Relaxed surfaces of Sc2HfN3 (P-3m1)

Miller indices refer to the conventional cell with roughly a = 3.2 Å, c = 7.8 Å. A slab's termination, or an adsorbate's site, needn't be the most stable one. Unless it was free, the lattice is the bulk crystal's, which may come from another functional.

A (10-12) slab (5 Hf, 15 N and 10 Sc atoms), relaxed in PBEsol:
30
Lattice="3.1644 0 0 0 9.4971 0 0 0 23.9862" pbc="T T F"
N 0 3.168 7.542
N 0 6.374 7.539
N 0 9.45 7.515
Sc 1.582 1.609 7.605
Sc 1.582 4.71 7.591
Hf 1.582 7.935 7.629
N 1.582 1.58 9.729
N 1.582 4.761 9.734
N 1.582 7.908 9.703
Sc 0 0.043 9.811
Sc 0 3.15 9.775
Hf 0 6.312 9.796
N 0 0.004 11.993
Sc 1.582 1.572 11.987
N 0 3.174 11.997
Hf 1.582 4.753 11.993
N 0 6.331 11.989
Sc 1.582 7.933 11.999
Hf 0 3.194 14.19
Sc 0 6.355 14.211
Sc 0 9.463 14.175
N 1.582 1.597 14.284
N 1.582 4.744 14.252
N 1.582 7.926 14.257
Hf 1.582 1.57 16.358
N 0 3.131 16.447
Sc 1.582 4.795 16.395
N 0 6.337 16.444
Sc 1.582 7.897 16.381
N 0 0.056 16.471

A (10-12) slab with HfNSc2 beyond the crystal's formula (5 Hf, 13 N and 10 Sc atoms), relaxed in PBEsol:
28
Lattice="3.1644 0 0 0 9.4971 0 0 0 23.9862" pbc="T T F"
N 0 6.354 7.51
N 0 9.475 7.505
Sc 1.582 1.433 7.586
Sc 1.582 4.893 7.57
Hf 1.582 7.919 7.653
N 1.582 1.587 9.696
N 1.582 4.757 9.728
N 1.582 7.914 9.733
Sc 0 0.032 9.827
Sc 0 3.152 9.825
Hf 0 6.313 9.805
N 0 0.004 11.993
Sc 1.582 1.572 12.001
N 0 3.172 11.972
Hf 1.582 4.753 11.993
N 0 6.333 12.015
Sc 1.582 7.933 11.985
Hf 0 3.192 14.181
Sc 0 6.353 14.161
Sc 0 9.474 14.16
N 1.582 1.591 14.253
N 1.582 4.749 14.259
N 1.582 7.918 14.29
Hf 1.582 1.586 16.333
Sc 1.582 4.612 16.417
Sc 1.582 8.072 16.4
N 0 0.03 16.481
N 0 3.151 16.476

A (10-12) slab with Hf2N4 beyond the crystal's formula (12 Hf, 34 N and 20 Sc atoms), relaxed in PBEsol:
66
Lattice="3.1644 0 0 0 18.9942 0 0 0 26.2242" pbc="T T F"
N 0 0.083 7.552
Sc 1.582 1.617 7.614
N 0 3.165 7.588
Sc 1.582 4.691 7.592
N 0 6.228 7.585
Hf 1.582 7.925 7.558
N 0 9.166 7.586
N 0 16.163 7.599
Hf 1.582 17.471 7.578
Sc 0 9.626 9.597
Hf 0 15.733 9.581
N 1.582 7.884 9.693
N 1.582 17.387 9.698
Sc 0 0.039 9.807
N 1.582 1.576 9.766
Sc 0 3.139 9.789
N 1.582 4.765 9.767
Hf 0 6.323 9.765
N 1.582 11.157 9.829
Sc 0 12.622 9.813
N 1.582 14.234 9.807
Sc 1.582 1.556 12.007
N 0 3.177 12.007
Hf 1.582 4.75 12.012
N 0 6.333 11.965
Sc 1.582 7.976 11.99
N 0 9.499 11.996
Sc 1.582 11.035 11.969
N 0 12.694 12
Hf 1.582 14.275 11.997
N 0 15.804 11.953
Sc 1.582 17.412 11.988
N 0 18.976 11.996
Hf 0 3.174 14.213
N 1.582 4.747 14.217
Sc 0 6.367 14.217
N 1.582 7.942 14.229
Sc 0 9.506 14.236
Hf 0 12.643 14.227
N 1.582 14.224 14.224
N 1.582 17.419 14.228
Sc 0 18.942 14.234
N 1.582 1.59 14.259
N 1.582 11.113 14.271
Sc 0 15.883 14.255
Sc 1.582 4.784 16.435
Sc 1.582 7.885 16.417
N 0 12.684 16.418
Sc 1.582 14.296 16.412
N 0 15.761 16.395
N 0 0.04 16.531
Hf 1.582 1.6 16.459
N 0 3.159 16.457
N 0 6.348 16.458
N 0 9.531 16.526
Hf 1.582 11.185 16.643
Sc 1.582 17.292 16.627
N 1.582 1.696 18.639
Sc 0 3.233 18.632
N 1.582 4.758 18.636
Sc 0 6.307 18.61
Hf 0 9.447 18.647
N 1.582 10.755 18.625
N 1.582 17.752 18.638
Hf 0 -0.002 18.666
N 1.582 7.84 18.672

A (10-12) slab with HfNSc2 beyond the crystal's formula (10 Hf, 28 N and 20 Sc atoms), relaxed in PBEsol:
58
Lattice="3.1644 0 0 0 18.9942 0 0 0 23.9862" pbc="T T F"
N 0 6.334 7.526
N 0 9.438 7.482
N 0 15.89 7.526
N 0 18.983 7.537
Sc 1.582 1.609 7.618
N 0 3.164 7.557
Sc 1.582 4.698 7.592
Hf 1.582 7.867 7.626
Sc 1.582 10.913 7.573
Sc 1.582 14.416 7.575
Hf 1.582 17.484 7.665
N 1.582 1.589 9.748
N 1.582 4.754 9.743
N 1.582 7.892 9.703
N 1.582 11.077 9.676
N 1.582 14.263 9.721
N 1.582 17.43 9.739
Sc 0 0.05 9.84
Sc 0 3.145 9.781
Hf 0 6.305 9.789
Sc 0 9.519 9.801
Sc 0 12.651 9.81
Hf 0 15.823 9.815
N 0 0.012 12.012
Sc 1.582 1.579 12.009
N 0 3.18 12
Hf 1.582 4.753 11.993
N 0 6.325 11.987
Sc 1.582 7.926 11.978
N 0 9.493 11.974
Sc 1.582 11.062 11.976
N 0 12.663 11.965
Hf 1.582 14.25 11.993
N 0 15.836 12.021
Sc 1.582 17.437 12.01
Sc 0 9.455 14.146
Hf 0 3.2 14.197
N 1.582 4.752 14.243
Sc 0 6.36 14.205
N 1.582 7.916 14.238
N 1.582 11.07 14.248
Hf 0 12.676 14.171
Sc 0 15.848 14.176
Sc 0 18.98 14.185
N 1.582 1.613 14.283
N 1.582 14.236 14.265
N 1.582 17.422 14.31
Hf 1.582 11.016 16.322
Hf 1.582 1.638 16.361
Sc 1.582 4.807 16.395
N 0 6.341 16.429
Sc 1.582 7.897 16.368
N 0 9.516 16.45
Sc 1.582 14.083 16.412
Sc 1.582 17.587 16.413
N 0 0.067 16.504
N 0 3.171 16.46
N 0 12.609 16.46

A (10-12) slab with N2Sc4 beyond the crystal's formula (10 Hf, 32 N and 24 Sc atoms), relaxed in PBEsol:
66
Lattice="3.1644 0 0 0 18.9942 0 0 0 26.2242" pbc="T T F"
Sc 1.582 11.373 7.546
N 0 12.733 7.514
N 0 3.132 7.562
Sc 1.582 4.519 7.597
Sc 1.582 14.36 7.616
N 0 15.902 7.556
N 0 18.964 7.563
Sc 1.582 1.517 7.657
Hf 1.582 17.447 7.686
N 1.582 11.082 9.632
N 1.582 4.755 9.728
Hf 0 6.412 9.74
N 1.582 1.568 9.786
Sc 0 3.147 9.804
N 1.582 7.889 9.751
Sc 0 9.472 9.772
Sc 0 12.677 9.771
N 1.582 14.284 9.771
Hf 0 15.832 9.833
N 1.582 17.421 9.773
Sc 0 0.038 9.871
N 0 6.313 11.905
N 0 9.507 11.916
N 0 0.009 12.049
Sc 1.582 1.577 12.03
N 0 3.181 12.025
Hf 1.582 4.746 11.962
Sc 1.582 7.944 11.999
Sc 1.582 11.073 11.953
N 0 12.68 11.997
Hf 1.582 14.26 12.007
N 0 15.828 12.043
Sc 1.582 17.43 12.051
N 1.582 4.743 14.199
Sc 0 6.347 14.194
N 1.582 7.914 14.176
Sc 0 9.488 14.173
N 1.582 11.089 14.182
Hf 0 12.658 14.218
N 1.582 14.238 14.228
Sc 0 18.974 14.226
N 1.582 1.611 14.319
Hf 0 3.178 14.262
Sc 0 15.845 14.271
N 1.582 17.411 14.308
Sc 1.582 4.776 16.42
N 0 6.356 16.438
Sc 1.582 7.886 16.354
Hf 1.582 11.086 16.392
N 0 0.035 16.473
Hf 1.582 1.511 16.484
N 0 3.169 16.497
N 0 9.497 16.451
N 0 12.634 16.453
Sc 1.582 14.241 16.453
Sc 1.582 17.446 16.452
N 0 15.836 16.592
Hf 0 9.471 18.538
Sc 0 3.404 18.627
Sc 0 6.407 18.567
Sc 0 12.558 18.608
N 1.582 4.792 18.662
N 1.582 7.954 18.662
N 1.582 11.016 18.668
N 1.582 14.184 18.711
Sc 0 15.545 18.678
